Relaxed surfaces of LaNiSb (P63/mmc)

Miller indices refer to the conventional cell with roughly a = 4.4 Å, c = 8.4 Å. A slab's termination, or an adsorbate's site, needn't be the most stable one. Unless it was free, the lattice is the bulk crystal's, which may come from another functional.

A (10-12) slab (10 La, 10 Ni and 10 Sb atoms), relaxed in r2SCAN:
30
Lattice="4.3964 0 0 0 11.4421 0 0 0 27.9545" pbc="T T F"
Sb 0 6.725 7.86
La 0 3.469 8.248
La 2.198 9.095 8.376
Sb 0 0.132 8.708
Ni 2.198 5.669 8.803
Ni 2.198 1.587 8.981
Sb 2.198 3.746 10.531
Ni 0 9.725 10.581
La 0 6.28 11.086
La 2.198 0.53 11.322
Ni 0 3.136 11.642
Sb 2.198 8.754 11.588
Ni 2.198 7.022 13.408
Sb 0 1.436 13.565
La 2.198 3.84 13.977
La 0 9.562 13.977
Sb 0 6.245 14.39
Ni 2.198 0.659 14.546
Ni 0 4.545 16.312
Sb 2.198 10.369 16.367
La 2.198 7.151 16.633
La 0 1.401 16.869
Sb 2.198 3.935 17.424
Ni 0 9.398 17.374
Ni 2.198 6.094 18.973
Ni 2.198 2.012 19.151
Sb 0 7.549 19.247
La 2.198 10.028 19.578
La 0 4.212 19.706
Sb 0 0.956 20.094

A (11-24) slab (14 La, 14 Ni and 14 Sb atoms), relaxed in r2SCAN:
42
Lattice="7.6148 0 0 0 12.2576 0 0 0 24.8293" pbc="T T F"
Sb 1.13 0.134 7.824
Sb 6.485 6.263 7.824
La 0.145 3.313 7.967
La 7.47 9.442 7.967
Ni 6.479 0.589 9.049
Ni 1.136 6.718 9.049
Sb 2.662 4.613 9.315
Sb 4.952 10.741 9.315
La 3.627 1.467 9.362
Ni 5.225 4.59 9.387
La 3.988 7.596 9.362
Ni 2.39 10.719 9.387
Sb 6.325 2.67 10.682
Sb 1.289 8.799 10.682
Ni 1.305 2.998 10.894
Ni 6.31 9.127 10.894
La 7.538 5.798 11.066
La 0.077 11.926 11.066
Sb 2.574 1.309 12.415
Ni 5.087 1.309 12.415
La 3.807 4.373 12.415
Ni 2.527 7.438 12.415
Sb 5.041 7.438 12.415
La 3.807 10.502 12.415
La 0.077 2.949 13.763
La 7.538 9.078 13.763
Ni 6.31 5.749 13.936
Ni 1.305 11.878 13.936
Sb 1.289 6.077 14.147
Sb 6.325 12.205 14.147
Ni 2.39 4.157 15.442
Ni 5.225 10.285 15.442
La 3.627 1.151 15.467
Sb 4.952 4.134 15.515
La 3.988 7.28 15.467
Sb 2.662 10.263 15.515
Ni 6.479 2.029 15.78
Ni 1.136 8.158 15.78
La 7.47 5.434 16.862
La 0.145 11.562 16.862
Sb 1.13 2.484 17.005
Sb 6.485 8.613 17.005

A (10-13) slab (20 La, 20 Ni and 20 Sb atoms), relaxed in r2SCAN:
60
Lattice="8.7928 0 0 2.1982 14.2619 0 0 0 27.0396" pbc="T T F"
La 8.798 0.707 8.185
Sb 2.297 2.579 8.885
Sb 6.496 2.564 8.891
La 2.194 5.849 9.002
La 6.601 5.819 8.997
Sb 6.599 9.008 9.146
Sb 2.193 9.056 9.168
Ni 8.792 3.799 9.413
Ni 4.398 4.013 9.445
Ni 8.8 7.847 9.899
Ni 4.389 7.877 9.908
La 4.433 11.154 10.091
La 8.754 11.162 10.093
Ni 2.134 0.395 10.297
Ni 6.656 0.388 10.304
Sb 2.199 13.405 10.937
Sb 6.592 13.514 10.885
Sb 4.396 5.747 11.348
Sb 8.794 5.684 11.304
La 4.394 2.402 11.481
La 8.795 2.381 11.528
Ni 2.196 4.939 12.324
Ni 6.598 4.942 12.326
La 2.189 8.063 12.332
La 6.604 8.059 12.34
Ni 2.199 11.4 12.436
Ni 6.593 11.51 12.471
Sb 4.4 10.384 13.181
Sb 8.789 10.39 13.184
La 4.396 13.77 13.52
La 8.793 13.77 13.52
Sb 2.195 2.893 13.859
Sb 6.598 2.887 13.855
Ni 8.794 1.768 14.568
Ni 4.396 1.877 14.604
La 4.406 5.214 14.707
La 8.783 5.218 14.7
Ni 4.399 8.338 14.716
Ni 8.79 8.335 14.714
La 6.593 10.896 15.512
La 2.201 10.875 15.559
Sb 2.198 7.53 15.692
Sb 6.594 7.594 15.736
Sb 6.594 14.134 16.103
Sb 2.201 14.025 16.155
Ni 4.46 12.882 16.743
Ni 8.732 12.89 16.736
La 2.161 2.123 16.948
La 6.633 2.115 16.947
Ni 2.206 5.4 17.132
Ni 6.587 5.43 17.14
Ni 2.197 9.264 17.595
Ni 6.595 9.478 17.627
Sb 4.401 4.221 17.871
Sb 8.789 4.27 17.894
La 4.4 7.429 18.038
La 8.786 7.458 18.043
Sb 8.892 10.713 18.148
Sb 4.298 10.699 18.155
La 6.589 12.57 18.855

A (10-11) slab (20 La, 20 Ni and 20 Sb atoms), relaxed in r2SCAN:
60
Lattice="4.3964 0 0 0 18.701 0 0 0 33.0273" pbc="T T F"
La 0 3.672 8.358
Ni 2.198 1.672 8.739
Sb 0 0.523 9.046
Ni 0 11.816 9.157
Sb 2.198 10.515 9.291
La 2.198 16.859 9.619
La 0 8.184 9.67
Sb 0 14.364 9.684
Sb 2.198 5.651 9.801
Ni 0 4.818 10.862
Ni 2.198 14.162 11.029
La 2.198 2.353 11.209
Ni 0 18.395 11.457
Ni 2.198 9.258 11.589
La 0 11.672 11.619
Sb 2.198 18.071 12.683
Sb 0 8.654 12.848
La 0 15.586 12.863
La 2.198 6.25 13.082
Sb 0 3.809 13.243
Sb 2.198 13.208 13.43
Ni 2.198 3.252 14.384
Ni 0 12.625 14.582
La 0 0.805 14.684
La 2.198 10.148 14.886
Ni 2.198 17.044 14.994
Ni 0 7.646 15.159
Sb 0 16.52 16.124
Sb 2.198 7.151 16.305
La 0 4.7 16.514
La 2.198 14.05 16.514
Sb 2.198 2.248 16.722
Sb 0 11.58 16.903
Ni 0 1.753 17.868
Ni 2.198 11.056 18.033
La 2.198 17.952 18.142
La 0 8.594 18.343
Ni 0 15.475 18.445
Ni 2.198 6.147 18.643
Sb 2.198 14.892 19.597
Sb 0 5.59 19.785
La 2.198 3.15 19.945
Sb 0 0.745 20.18
La 0 12.514 20.165
Sb 2.198 10.029 20.345
Ni 2.198 0.141 21.438
La 0 16.429 21.408
Ni 0 9.706 21.57
La 2.198 7.046 21.818
Ni 2.198 13.938 21.999
Ni 0 4.582 22.165
Sb 2.198 3.748 23.226
Sb 0 13.736 23.344
La 0 1.215 23.357
La 2.198 11.241 23.408
Sb 2.198 17.585 23.736
Ni 0 16.284 23.871
Sb 0 8.876 23.981
Ni 2.198 7.727 24.289
La 0 5.727 24.67
